Relaxed structures from a DFT study of gaseous Zn(SMe); name: (methanethiolato)zinc

They can include metastable forms and fragments. An ion may have rearranged or come apart. Learned potentials proposed many of the starting structures.

The neutral form of Zn(SMe) (1 C, 3 H, 1 S and 1 Zn atoms, doublet), relaxed in ωB97X-D3(BJ):
6
pbc="F F F"
Zn -1.552 1.007 -1.755
C 0.423 -0.285 0.328
S -1.049 0.79 0.412
H 0.192 -1.25 -0.122
H 1.238 0.19 -0.218
H 0.749 -0.452 1.355

The cation of Zn(SMe) (1 C, 3 H, 1 S and 1 Zn atoms, charge +1, singlet), relaxed in ωB97X-D3(BJ):
6
pbc="F F F"
Zn -0.436 -2.374 0.793
C 0.209 0.516 -0.249
S -1.05 -0.316 0.77
H -0.127 1.556 -0.246
H 1.195 0.467 0.205
H 0.208 0.151 -1.272

The anion of Zn(SMe) (1 C, 3 H, 1 S and 1 Zn atoms, charge -1, singlet), relaxed in ωB97X-D3(BJ):
6
pbc="F F F"
Zn 2.119 -1.509 0.316
C -0.487 0.366 0.026
S 0.406 -0.549 -1.269
H -0.494 1.439 -0.185
H -1.524 0.028 0.102
H -0.02 0.225 1.01
